Relaxed structures from a DFT study of bis(N,N'-diisopropylacetamidinato)manganese adsorbed on bare Cu(111)

They can include metastable forms and reference structures, such as a clean host or a free molecule. Learned potentials proposed many of the starting structures, and made any amorphous part.

A slab (C16Cu108H34MnN4, net moment 4.8 μB), relaxed in vdW-DF2 with the first 54 atoms held:
163
Lattice="13.7917 0 0 -6.8958 11.9439 0 0 0 31.629" pbc="T T F"
Cu 3.065 0 5.271
Cu 7.662 0 5.271
Cu 12.259 0 5.271
Cu 0.766 1.327 5.271
Cu 5.363 1.327 5.271
Cu 9.961 1.327 5.271
Cu -1.533 2.655 5.271
Cu 3.065 2.655 5.271
Cu 7.662 2.655 5.271
Cu 0.767 3.981 5.271
Cu 5.363 3.981 5.271
Cu 9.961 3.981 5.271
Cu -1.533 5.308 5.271
Cu 3.065 5.308 5.271
Cu 7.662 5.308 5.271
Cu -3.831 6.636 5.271
Cu 0.766 6.636 5.271
Cu 5.363 6.636 5.271
Cu -1.533 7.963 5.271
Cu 3.065 7.963 5.271
Cu 7.662 7.963 5.271
Cu -3.831 9.289 5.271
Cu 0.767 9.289 5.271
Cu 5.363 9.289 5.271
Cu -6.13 10.617 5.271
Cu -1.533 10.617 5.271
Cu 3.065 10.617 5.271
Cu 1.533 0 7.439
Cu 6.13 0 7.439
Cu 10.726 0 7.439
Cu -0.766 1.327 7.439
Cu 3.831 1.327 7.439
Cu 8.428 1.327 7.439
Cu 1.533 2.655 7.439
Cu 6.13 2.655 7.439
Cu 10.726 2.655 7.439
Cu -0.766 3.981 7.439
Cu 3.831 3.981 7.439
Cu 8.428 3.981 7.439
Cu -3.065 5.308 7.439
Cu 1.533 5.308 7.439
Cu 6.13 5.308 7.439
Cu -0.767 6.636 7.439
Cu 3.831 6.636 7.439
Cu 8.428 6.636 7.439
Cu -3.065 7.963 7.439
Cu 1.533 7.963 7.439
Cu 6.13 7.963 7.439
Cu -5.363 9.289 7.439
Cu -0.767 9.289 7.439
Cu 3.831 9.289 7.439
Cu -3.065 10.617 7.439
Cu 1.533 10.617 7.439
Cu 6.13 10.617 7.439
Cu 2.288 1.304 9.575
Cu 6.879 1.296 9.582
Cu 11.477 1.296 9.57
Cu -0.011 2.636 9.564
Cu 4.583 2.634 9.581
Cu 9.17 2.607 9.551
Cu 2.277 3.967 9.579
Cu 6.888 3.963 9.586
Cu 11.483 3.992 9.613
Cu -0.061 5.296 9.64
Cu 4.587 5.283 9.585
Cu 9.195 5.315 9.613
Cu 2.285 6.606 9.582
Cu 6.9 6.623 9.601
Cu -0.015 7.936 9.574
Cu 4.59 7.935 9.586
Cu 9.203 7.909 9.648
Cu 6.898 9.243 9.603
Cu -2.337 9.262 9.582
Cu 2.291 9.257 9.586
Cu -4.611 10.571 9.592
Cu -0.014 10.585 9.583
Cu 4.587 10.58 9.583
Cu -2.312 11.919 9.574
Cu 2.283 11.902 9.584
Cu 6.888 11.9 9.586
Cu -2.335 6.603 9.658
Cu 9.876 3.871 11.624
Cu 0.748 1.294 11.695
Cu 5.338 1.296 11.741
Cu 9.939 1.257 11.731
Cu 3.04 2.63 11.732
Cu 7.616 2.6 11.744
Cu 12.247 2.601 11.675
Cu 5.34 3.945 11.742
Cu 0.739 3.955 11.734
Cu 7.649 5.272 11.734
Cu 0.763 6.617 11.736
Cu 5.352 6.604 11.723
Cu -1.511 8.004 11.685
Cu 5.363 9.242 11.747
Cu 0.775 9.264 11.743
Cu -1.555 10.606 11.722
Cu -3.847 11.905 11.708
Cu 5.343 11.892 11.73
Cu 3.044 5.273 11.75
Cu 3.057 7.922 11.756
Cu 7.709 7.914 11.85
Cu -3.843 9.238 11.835
Cu 3.058 10.567 11.759
Cu 7.651 10.564 11.757
Cu 0.747 11.905 11.751
Cu -1.581 5.324 11.927
Cu 9.877 6.633 12.446
H 10.065 3.998 13.833
N -2.654 5.777 13.919
H 0.711 0.671 14.082
H -1.299 3.28 14.196
H 3.295 0.14 14.316
H 5.742 6.675 14.32
Mn -4.472 8.519 14.427
C 10.687 4.482 14.596
H -0.242 5.318 14.691
H -0.273 9.44 14.668
H 7.094 5.664 14.824
C -1.961 6.634 14.788
H -1.76 10.375 14.767
C 11.768 3.449 14.996
H 0.166 6.984 15.056
C 0.616 0.669 15.172
H 11.271 2.495 15.196
C -0.562 6.192 15.246
C 6.222 6.212 15.185
N -2.484 7.78 15.16
C 3.111 0.333 15.377
H 13.407 0.305 15.411
C -1.035 9.813 15.356
H 3.162 1.414 15.531
H 0.7 1.703 15.52
H 9.014 5.502 15.53
N -5.295 10.302 15.451
H 5.521 5.491 15.615
N 7.582 8.244 15.663
C 9.778 4.779 15.801
C -5.164 11.742 15.796
H -1.484 3.737 15.901
C 7.551 9.54 16.028
H -2.984 11.816 15.954
H 9.286 3.862 16.137
C -1.702 8.648 16.113
H -0.554 10.5 16.058
C 6.597 7.285 16.221
H -0.535 5.961 16.316
H 5.669 7.822 16.448
H 5.546 10.181 16.515
H 10.349 5.186 16.643
H -0.908 8.059 16.57
H -3.447 9.709 16.923
H -5.226 11.851 16.89
C 6.514 10.076 17.015
C -2.616 9.097 17.271
H 8.019 6.084 17.378
H 6.791 11.049 17.411
C 7.106 6.656 17.544
H -3.027 8.226 17.789
H 6.379 9.396 17.854
H 6.351 5.984 17.962
H -2.033 9.679 17.99
H 7.327 7.426 18.286

The free adsorbate (C16H34MnN4, net moment 5 μB), relaxed in rev-vdW-DF2:
55
C16H34MnN4
Mn 0.053 -0.042 0.027
C -2.689 0.108 -3.032
C -1.182 -0.179 -3.095
C -0.403 1.082 -3.468
N -0.688 -0.668 -1.822
C -0.811 -1.927 -1.386
C -1.347 -3.071 -2.207
N -0.408 -2.066 -0.116
C -0.314 -3.343 0.566
C 1.077 -3.964 0.375
C -0.616 -3.135 2.051
H -3.255 -0.8 -2.778
H -2.891 0.862 -2.255
H -3.063 0.491 -3.995
H -1.006 -0.929 -3.893
H 0.674 0.867 -3.534
H -0.548 1.856 -2.697
H -0.741 1.486 -4.433
H -2.295 -3.436 -1.783
H -0.643 -3.916 -2.204
H -1.529 -2.778 -3.246
H -1.066 -4.05 0.163
H 1.155 -4.935 0.887
H 1.845 -3.29 0.786
H 1.301 -4.117 -0.692
H -0.546 -4.081 2.606
H -1.624 -2.719 2.188
H 0.106 -2.425 2.484
C 3.627 0.86 -0.699
C 3.092 1.245 0.681
C 3.705 0.354 1.771
N 1.646 1.131 0.673
C 0.832 1.911 1.395
C 1.322 3.092 2.194
N -0.447 1.523 1.315
C -1.572 2.259 1.86
C -1.979 3.415 0.936
C -2.735 1.288 2.062
H 3.21 1.518 -1.475
H 4.724 0.926 -0.732
H 3.335 -0.175 -0.939
H 3.392 2.293 0.881
H 3.324 0.627 2.767
H 3.437 -0.698 1.585
H 4.802 0.437 1.785
H 1.723 3.868 1.524
H 0.522 3.539 2.793
H 2.136 2.794 2.869
H -1.314 2.683 2.852
H -2.841 3.967 1.343
H -1.149 4.124 0.799
H -2.254 3.021 -0.055
H -2.447 0.473 2.741
H -3.024 0.841 1.097
H -3.612 1.803 2.481

The free adsorbate (C16H34MnN4, net moment 5 μB), relaxed in vdW-DF2:
55
C16H34MnN4
Mn 0.067 -0.052 0.033
C -2.747 0.104 -3.033
C -1.23 -0.196 -3.124
C -0.442 1.072 -3.509
N -0.71 -0.698 -1.848
C -0.828 -1.963 -1.411
C -1.376 -3.117 -2.24
N -0.414 -2.112 -0.14
C -0.304 -3.406 0.544
C 1.104 -4.018 0.344
C -0.606 -3.204 2.043
H -3.31 -0.797 -2.78
H -2.933 0.849 -2.253
H -3.129 0.492 -3.982
H -1.075 -0.937 -3.921
H 0.623 0.85 -3.595
H -0.568 1.842 -2.742
H -0.793 1.475 -4.462
H -2.311 -3.483 -1.808
H -0.673 -3.952 -2.251
H -1.571 -2.821 -3.268
H -1.045 -4.113 0.146
H 1.191 -4.982 0.854
H 1.864 -3.343 0.748
H 1.319 -4.17 -0.716
H -0.529 -4.147 2.588
H -1.611 -2.801 2.181
H 0.106 -2.495 2.477
C 3.682 0.88 -0.661
C 3.136 1.268 0.728
C 3.742 0.363 1.829
N 1.673 1.16 0.708
C 0.848 1.947 1.422
C 1.339 3.144 2.225
N -0.437 1.561 1.336
C -1.579 2.316 1.863
C -1.982 3.465 0.908
C -2.754 1.34 2.075
H 3.277 1.54 -1.431
H 4.773 0.944 -0.685
H 3.392 -0.146 -0.906
H 3.44 2.304 0.93
H 3.363 0.64 2.816
H 3.469 -0.68 1.645
H 4.833 0.439 1.846
H 1.747 3.907 1.556
H 0.542 3.596 2.809
H 2.138 2.848 2.907
H -1.332 2.753 2.841
H -2.843 4.017 1.296
H -1.158 4.169 0.771
H -2.244 3.059 -0.073
H -2.473 0.545 2.767
H -3.037 0.879 1.124
H -3.626 1.862 2.477
